Relaxed structures: amorphous Si76La24 oxynitride with 18% N

A learned potential made each cell by melting and quenching, and DFT then relaxed it at 0 K.

A cell of the glass, with its volume free (La9N11O51Si27), relaxed in r2SCAN+rVV10:
98
Lattice="11.1265 0 0 0 11.1265 0 0 0 11.1265" pbc="T T T"
La 7.09 10.139 0.138
O 4.882 4.495 0.3
O 1.749 11.119 0.44
La 9.779 2.636 0.598
La 2.801 8.795 0.701
Si 6.343 4.115 0.944
Si 3.971 5.72 0.857
Si 6.577 7.079 1.215
O 4.885 7.022 1.266
O 7.834 0.959 1.373
O 6.928 5.485 1.597
O 10.633 6.688 1.961
O 0.652 9.479 2.012
Si 1.273 10.947 1.986
O 6.188 2.961 2.089
O 3.109 5.195 2.076
O 5.289 0.438 2.186
O 0.308 1.098 2.321
Si 6.623 1.387 2.302
N 7.08 8.309 2.259
N 9.94 4.059 2.713
O 2.739 10.903 2.698
Si 10.687 5.523 3.132
O 4.661 9.323 3.256
Si 4.245 10.937 3.358
La 10.176 8.498 3.602
Si 6.169 8.718 3.613
Si 2.747 5.101 3.669
O 1.133 5.355 3.667
Si 11.07 1.246 3.938
O 7.088 1.271 3.851
O 9.576 1.808 3.977
Si 9.236 3.442 4.143
O 9.855 6.303 4.331
N 3.311 3.679 4.37
O 3.668 6.288 4.351
O 0.17 10.848 4.433
O 6.927 9.887 4.45
O 7.742 3.85 4.582
O 1.048 2.122 4.66
O 5.996 7.465 4.671
N 4.359 0.61 4.79
O 0.905 8.477 4.872
Si 7.354 0.187 5.066
La 5.635 2.941 5.104
Si 2.219 2.963 5.374
Si 4.792 6.672 5.435
O 10.112 3.729 5.508
Si 0.949 9.881 5.595
O 8.845 11.067 5.665
O 9.106 8.543 5.904
O 2.334 10.49 6.062
Si 3.542 0.418 6.237
O 6.587 0.952 6.228
O 5.656 5.425 6.188
O 1.469 4.084 6.348
La 8.398 6.344 6.301
O 2.893 1.967 6.534
O 4.132 7.541 6.61
Si 10.984 4.251 6.717
Si 9.444 9.911 6.67
O 11.048 10.048 6.835
O 5.47 3.158 7.547
N 10.335 5.617 7.464
O 4.283 0.01 7.64
Si 5.429 4.747 7.804
Si 3.889 6.982 8.133
O 11.075 3.363 8.164
N 3.906 5.282 8.235
O 7.753 7.663 8.16
O 8.961 10.375 8.174
La 7.056 1.32 8.41
O 8.202 3.23 8.352
O 2.423 7.461 8.603
La 2.399 3.464 8.719
N 6.694 5.352 8.838
Si 10.633 4.838 8.963
O 5.147 7.575 9.005
Si 6.707 7.083 9.225
Si 4.144 11.049 9.309
O 0.245 11.015 9.429
O 2.785 1.034 9.451
Si 7.909 4.312 9.475
Si 9.774 10.728 9.59
N 0.96 5.255 9.699
Si 1.731 6.693 9.86
N 5.636 0.276 9.986
O 3.524 9.726 10.015
O 8.972 0.903 10.118
N 9.388 4.861 10.126
Si 1.338 0.799 10.22
O 0.743 2.243 10.594
O 9.415 9.525 10.619
O 0.954 7.87 10.665
N 7.185 7.461 10.819
O 7.287 3.528 10.878
O 3.016 6.414 10.899
La 9.831 7.216 10.996

A cell of the glass, with its volume free (La9N11O51Si27), relaxed in r2SCAN+rVV10:
98
Lattice="11.2519 0 0 0 11.2519 0 0 0 11.2519" pbc="T T T"
N 4.287 5.929 0.001
La 8.562 3.674 0.34
O 0.829 7.799 0.286
O 9.691 6.595 0.365
O 5.864 3.696 0.485
Si 5.797 5.363 0.55
N 9.665 10.39 0.64
O 2.875 2.311 0.719
Si 1.285 2.108 0.771
Si 10.989 6.992 1.304
O 0.602 0.76 1.529
O 0.573 3.393 1.469
La 3.058 7.367 1.529
Si 10.186 0.537 1.578
N 9.251 1.863 1.799
La 4.896 2.015 2.038
O 6.131 0.163 2.14
N 0.805 6.012 2.101
Si 9.465 9.487 2.086
O 5.786 5.712 2.167
O 10.337 8.152 2.282
O 8.361 4.717 2.472
Si 0.785 4.449 2.704
O 7.958 9.366 2.657
O 3.293 9.804 2.997
O 10.257 10.674 2.967
Si 6.927 5.066 3.168
Si 6.903 10.547 3.201
O 2.293 4.195 3.437
O 2.189 1.587 3.584
La 1.342 10.875 3.727
N 6.544 3.546 3.788
La 8.864 2.664 3.921
O 10.982 4.127 3.924
O 3.957 7.542 3.977
Si 4.279 9.202 4.128
O 5.802 9.66 4.057
O 7.827 0.199 4.187
O 7.042 6.268 4.279
Si 2.649 2.883 4.431
O 4.259 2.577 4.479
O 1.417 7.42 5.056
Si 5.682 3.123 5.183
O 10.92 0.627 5.439
Si 2.961 7.576 5.363
Si 7.181 6.851 5.74
N 3.579 9.166 5.731
La 8.92 10.304 5.749
La 0.887 5.165 5.816
O 2.019 3.206 5.852
O 7.571 8.402 5.887
O 5.148 4.442 5.989
N 6.538 2.049 6.09
O 3.321 6.309 6.334
O 2.07 0.007 6.355
O 8.274 5.969 6.567
O 5.836 6.82 6.71
O 4.645 0.127 6.839
Si 0.513 0.292 6.773
Si 3.38 10.407 6.91
Si 4.704 5.618 6.961
Si 6.114 0.843 7.104
O 9.883 7.955 7.131
O 11.212 10.045 7.132
O 7.153 10.817 7.189
N 10.642 5.367 7.639
Si 9.404 6.443 7.634
O 0.292 1.261 8.014
Si 10.516 9.04 8.217
La 6.927 8.713 8.254
O 3.126 9.766 8.397
N 4.474 5.207 8.548
O 6.017 1.355 8.712
O 1.105 3.676 8.715
O 2.793 1.674 8.906
Si 1.263 2.08 9.031
O 0.399 8.267 9.031
N 9.275 9.807 8.969
Si 11.04 4.597 9.076
O 8.68 6.849 9.075
O 4.821 7.859 9.227
Si 4.077 6.395 9.647
O 2.539 6.972 9.551
O 5.369 10.199 9.598
Si 4.007 9.258 9.697
La 4.269 3.056 9.847
O 9.852 3.819 9.794
Si 6.055 0.372 10.04
Si 1.031 7.186 10.017
O 0.372 5.734 10.103
O 7.554 11.194 10.44
O 0.673 1.865 10.534
Si 8.721 10.043 10.516
Si 8.348 6.938 10.726
O 7.965 8.559 10.867
N 7.182 5.851 11.033
O 5.213 1.199 11.078
O 3.397 9.06 11.139

A cell of the glass, with its volume free (La8N12O52Si29), relaxed in r2SCAN+rVV10:
101
Lattice="11.1033 0 0 0 11.1033 0 0 0 11.1033" pbc="T T T"
O 6.089 2.512 0.327
Si 10.843 3.116 0.34
O 1.205 3.83 0.347
N 9.693 10.074 0.633
O 4.087 3.727 0.709
O 5.437 8.539 0.74
O 10.796 1.535 0.763
O 8.234 1.219 0.866
Si 9.505 8.432 0.883
Si 5.468 10.135 0.977
N 2.184 6.359 1.068
O 3.796 10.463 1.138
O 7.477 4.325 1.21
Si 9.648 0.476 1.283
Si 5.841 3.86 1.314
O 10.025 4.063 1.338
O 5.42 5.545 1.473
O 10.806 7.659 1.501
O 1.899 8.867 1.947
Si 1.198 7.347 1.994
O 8.305 8.009 1.982
Si 8.713 4.216 2.273
Si 2.823 10.138 2.445
O 6.137 10.505 2.395
O 1.858 0.327 2.681
O 5.516 3.262 2.792
La 3.552 4.963 2.763
O 9.659 0.471 2.953
O 8.895 5.652 2.989
O 0.338 2.361 3.362
N 8.635 2.961 3.391
Si 8.599 7.179 3.394
O 1.151 6.628 3.484
La 6.69 1.38 3.56
Si 9.889 1.964 3.727
Si 1.6 1.444 3.818
O 3.575 9.738 3.772
O 2.861 2.412 4.106
La 5.469 8.611 4.167
N 9.897 7.794 4.31
O 7.336 7.207 4.422
Si 0.069 6.749 4.74
O 4.067 6.586 4.788
O 5.163 1.515 5.112
O 4.358 4.124 5.121
O 1.174 0.652 5.206
La 10.621 9.856 5.235
O 9.868 1.354 5.274
Si 3.999 2.541 5.32
O 6.654 10.162 5.426
N 10.59 5.456 5.635
O 0.865 7.737 5.821
Si 3.722 5.445 5.889
O 0.692 2.972 5.962
O 2.115 5.149 5.983
Si 0.098 1.526 6.261
Si 0.657 4.531 6.402
La 8.607 6.618 6.638
O 3.412 2.391 6.825
O 8.878 9.691 6.78
Si 7.456 10.529 6.753
O 7.651 1.057 6.854
O 1.189 9.615 7.15
Si 1.091 7.989 7.44
O 6.461 3.412 7.539
N 4.317 5.407 7.466
O 9.063 3.137 7.644
N 10.992 0.686 7.663
Si 7.663 2.335 7.86
O 6.808 6.084 7.949
O 0.378 4.332 7.991
Si 5.82 4.836 8.078
O 5.177 0.853 8.23
Si 3.721 1.572 8.182
O 10.677 7.761 8.198
O 6.892 10.057 8.248
Si 1.169 10.866 8.245
O 2.596 0.452 8.317
N 2.32 7.379 8.295
Si 9.994 4.079 8.643
Si 3.45 6.245 8.724
N 9.251 5.555 8.809
Si 5.602 10.644 9.119
O 4.384 9.669 9.244
La 9.56 10.074 9.308
O 7.661 1.701 9.384
O 3.661 2.5 9.481
Si 10.129 6.76 9.534
O 0.824 10.083 9.624
O 5.448 4.496 9.675
O 4.507 7.025 9.709
N 2.789 5.033 9.759
O 10.213 3.169 9.962
Si 3.956 3.894 10.212
O 0.343 6.188 10.288
N 9.146 7.829 10.425
La 2.911 8.659 10.49
N 6.173 11.002 10.723
La 6.504 6.722 10.841
Si 7.042 1.381 10.875
Si 1.596 5.359 10.925

A cell of the glass, with its volume free (La9N11O51Si27), relaxed in r2SCAN+rVV10:
98
Lattice="10.9594 0 0 0 10.9594 0 0 0 10.9594" pbc="T T T"
O 7.906 0.197 0.129
Si 6.021 7.038 0.176
Si 0.178 0.688 0.34
O 10.252 2.025 0.292
N 7.235 3.949 0.381
O 3.936 10.234 0.61
La 3.776 1.789 0.702
N 6.197 8.505 0.981
O 5.721 5.893 1.387
La 3.075 5.416 1.496
Si 10.641 7.092 1.528
Si 5.126 9.698 1.555
Si 7.563 0.466 1.727
Si 6.208 4.287 1.675
O 9.87 8.544 1.67
O 2.03 3.181 1.804
O 10.897 10.935 1.786
O 5.961 0.145 1.886
O 4.822 3.528 1.888
La 9.407 3.632 1.899
O 7.928 1.952 2.117
O 1.13 6.898 2.207
O 9.772 5.938 2.256
O 8.418 10.34 2.639
Si 9.988 9.869 2.659
O 4.67 9.07 3.058
O 6.929 4.5 3.207
Si 1.81 3.087 3.39
La 6.423 7.209 3.422
O 4.277 6.171 3.576
O 0.199 3.322 3.726
O 2.227 4.675 3.807
O 10.733 9.439 3.979
O 2.344 1.796 4.114
La 0.12 6.019 4.366
O 8.601 7.123 4.404
O 6.633 2.212 4.559
O 5.146 10.952 4.615
Si 7.322 3.691 4.677
N 8.971 3.837 4.749
Si 3.293 5.617 4.726
Si 4.553 9.431 4.712
O 10.123 1.188 5.006
Si 10.206 2.763 5.051
La 1.18 10.926 5.103
Si 5.891 1.103 5.475
N 5.638 8.327 5.481
N 3.048 9.387 5.458
O 3.962 4.433 5.564
N 2.305 6.647 5.561
Si 8.825 7.593 5.897
N 6.538 4.333 6.134
O 10.443 7.481 6.219
O 8.476 9.139 6.182
O 0.222 3.181 6.348
O 6.981 0.373 6.447
Si 2.746 8.032 6.431
N 4.839 1.955 6.463
Si 4.963 3.675 6.522
O 8.297 6.451 6.934
Si 5.549 8.024 7.143
Si 7.637 10.082 7.168
Si 7.094 5.437 7.33
O 2.239 1.696 7.426
O 0.628 10.575 7.421
O 1.524 8.243 7.536
O 5.895 6.487 7.6
Si 0.791 2.469 7.7
Si 0.041 7.704 7.755
N 3.959 8.115 7.78
Si 3.837 1.983 7.854
O 4.218 3.607 8.023
O 6.598 9.09 7.974
O 8.666 10.8 8.27
O 10.527 1.588 8.392
Si 10.357 10.674 8.42
O 10.885 6.272 8.478
O 10.101 8.829 8.511
O 1.265 3.633 8.693
O 7.421 4.548 8.665
O 2.858 5.786 8.656
O 4.119 1.084 9.154
Si 3.5 7.175 9.176
La 2.566 10.13 9.372
Si 2.314 4.531 9.515
La 8.51 2.144 9.769
Si 10.723 5.685 9.991
O 2.496 8.037 10.091
O 10.588 10.608 10.093
Si 7.892 5.085 10.221
O 4.698 6.784 10.224
N 9.518 4.583 10.263
N 7.482 6.707 10.384
O 3.362 3.876 10.522
La 8.506 8.855 10.499
O 1.234 5.236 10.59
O 1.721 0.841 10.912
O 10.464 7.069 10.862

A cell of the glass, with its volume free (La9N11O51Si27), relaxed in r2SCAN+rVV10:
98
Lattice="11.2092 0 0 0 11.2092 0 0 0 11.2092" pbc="T T T"
O 8.486 9.745 0.015
Si 3.09 0.268 0.123
Si 3.787 7.156 0.106
La 0.608 2.883 0.227
O 4.172 5.602 0.195
La 6.761 5.772 0.23
O 0.189 6.714 0.196
O 7.583 2.176 0.267
Si 4.109 3.926 0.464
O 10.044 1.27 0.819
O 3.552 9.963 0.792
N 1.849 0.836 1.128
La 6.249 10.162 1.126
Si 8.592 1.674 1.389
O 1.275 8.746 1.408
La 10.355 10.246 1.436
O 7.127 7.857 1.575
O 10.368 4.786 1.666
Si 10.941 6.356 1.725
O 3.546 7.588 1.676
Si 2.799 9.044 1.919
O 7.942 0.361 2.093
N 4.316 3.842 2.12
O 9.752 7.439 2.122
N 7.93 5.457 2.453
O 8.853 2.797 2.576
Si 8.152 7.125 2.594
Si 2.11 1.42 2.684
O 0.947 6.355 2.735
O 1.537 2.949 2.765
Si 9.167 4.394 2.787
N 3.811 1.231 3.098
Si 4.744 2.693 3.27
La 2.508 4.923 3.418
N 3.013 9.708 3.426
O 6.263 2.306 3.561
O 1.25 0.501 3.787
O 9.755 10.369 3.773
O 7.944 7.789 4.046
O 5.72 10.594 4.015
Si 4.157 11.015 3.981
O 9.886 4.47 4.274
La 7.754 1.033 4.503
O 4.096 3.4 4.648
Si 1.958 10.455 4.598
Si 10.33 9.926 5.197
O 0.735 9.648 5.264
N 3.315 10.985 5.522
Si 8.329 7.714 5.61
Si 10.151 5.168 5.713
O 0.402 5.892 5.763
O 9.662 8.598 5.824
O 2.815 5.093 5.917
O 8.881 6.182 5.954
Si 4.175 4.094 6.142
O 9.907 11.128 6.235
O 5.435 5.047 6.269
O 7.477 2.79 6.504
O 7.068 8.014 6.516
La 5.412 9.764 6.584
O 7.02 0.273 6.721
O 0.755 2.424 6.923
Si 1.637 5.733 6.861
O 10.005 4.206 7.019
O 3.899 3.029 7.28
La 2.607 1.213 7.459
La 7.261 4.971 7.483
O 2.168 7.091 7.5
Si 7.427 1.605 7.588
Si 9.809 0.051 7.859
Si 0.077 3.504 7.884
O 1.126 4.785 8.038
O 4.608 0.08 8.212
O 8.964 1.38 8.166
N 4.499 8.284 8.283
O 1.994 9.463 8.277
O 0.119 0.056 8.428
O 8.994 10.024 8.541
Si 2.861 8.102 8.575
N 6.446 1.899 8.976
O 5.996 6.078 9.139
Si 5.706 7.65 9.216
O 7.251 8.237 9.337
Si 1.05 10.279 9.342
O 10.959 3.065 9.377
Si 5.434 0.572 9.501
Si 7.953 9.663 9.711
O 7.766 4.21 9.823
O 6.605 10.607 9.83
O 2.183 0.143 9.911
Si 6.872 2.935 10.237
N 2.523 7.649 10.276
N 0.184 9.338 10.379
O 5.214 7.844 10.845
O 5.544 3.626 10.912
N 4.668 0.753 10.971
O 2.773 3.422 10.987
Si 1.021 8.079 11.044

A cell of the glass, with its volume free (La8N12O52Si29), relaxed in r2SCAN+rVV10:
101
Lattice="11.2823 0 0 0 11.2823 0 0 0 11.2823" pbc="T T T"
O 5.534 3.385 0.322
Si 9.817 9.988 0.354
Si 8.857 1.624 0.486
O 3.075 7.808 0.562
O 0.12 10.02 0.809
O 9.255 0.112 0.886
O 2.583 5.078 0.928
O 7.247 1.705 1.001
O 8.879 8.826 0.995
N 9.758 2.862 1.084
La 0.061 4.94 1.349
Si 3.532 0.626 1.469
Si 2.929 6.524 1.518
Si 6.409 3.036 1.641
O 6.799 7.229 1.805
O 2.271 10.883 1.76
O 3.131 2.162 1.872
Si 8.375 7.658 2.001
O 9.381 6.442 2.113
Si 0.759 10.516 2.233
O 4.797 0.054 2.33
O 4.338 6.324 2.291
O 7.617 3.862 2.415
O 1.586 6.765 2.491
Si 9.144 3.202 2.607
Si 5.526 7.238 2.837
O 5.424 2.735 2.912
O 4.918 8.755 2.897
O 0.071 0.497 2.999
Si 3.846 2.76 3.25
O 0.628 9.233 3.182
O 10.167 4.166 3.405
O 9.09 10.565 3.369
O 9.016 1.857 3.536
Si 5.05 10.242 3.5
O 8.236 8.228 3.586
Si 1.068 7.751 3.664
Si 9.922 0.574 3.806
O 3.38 4.173 3.87
O 6.55 10.316 4.134
O 3.328 1.691 4.346
O 5.898 6.687 4.33
Si 8.064 9.703 4.25
O 2.438 8.028 4.49
La 9.024 5.863 4.552
O 0.027 7.068 4.656
N 3.868 10.505 4.722
O 10.225 0.536 5.414
Si 3.197 9.11 5.381
Si 3.109 4.567 5.464
Si 3.746 0.728 5.615
O 1.468 4.605 5.649
Si 5.144 6.828 5.848
O 4.567 8.411 5.857
N 8.47 9.797 5.87
O 8.51 4.161 6.007
N 3.712 5.985 6.044
La 0.858 2.362 6.301
O 3.505 3.269 6.414
N 5.141 1.086 6.5
N 2.355 0.61 6.605
N 9.261 6.974 6.658
O 2.191 9.266 6.666
O 5.973 3.829 6.784
La 1.27 6.718 6.767
Si 9.534 11.099 6.798
N 6.342 7.189 6.936
Si 9.223 8.616 6.911
Si 4.879 2.649 7.123
Si 7.519 4.032 7.244
La 6.052 9.778 7.187
N 10.494 9.714 7.308
Si 7.799 6.833 7.649
O 10.104 1.226 7.685
Si 2.378 10.623 7.673
O 8.226 11.083 7.959
O 7.747 2.626 8.107
O 1.324 3.342 8.243
O 7.711 5.312 8.284
N 8.11 8.47 8.327
O 3.734 10.222 8.51
Si 9.167 2.115 8.704
O 4.664 2.666 8.76
O 0.04 5.642 8.768
O 1.16 10.743 8.826
Si 11.195 9.583 8.859
O 10.035 3.427 8.983
N 0.869 8.237 9.105
Si 0.222 4.043 9.184
Si 8.256 9.926 9.207
O 2.401 6.105 9.465
Si 0.898 6.704 9.801
N 9.841 9.939 9.942
O 6.868 10.359 9.911
La 5.947 1.306 10.13
O 8.669 1.504 10.131
La 3.217 4.094 10.24
La 2.691 9.53 10.587
O 0.819 3.854 10.658
O 3.884 0.465 11.192
O 0.238 6.675 11.24
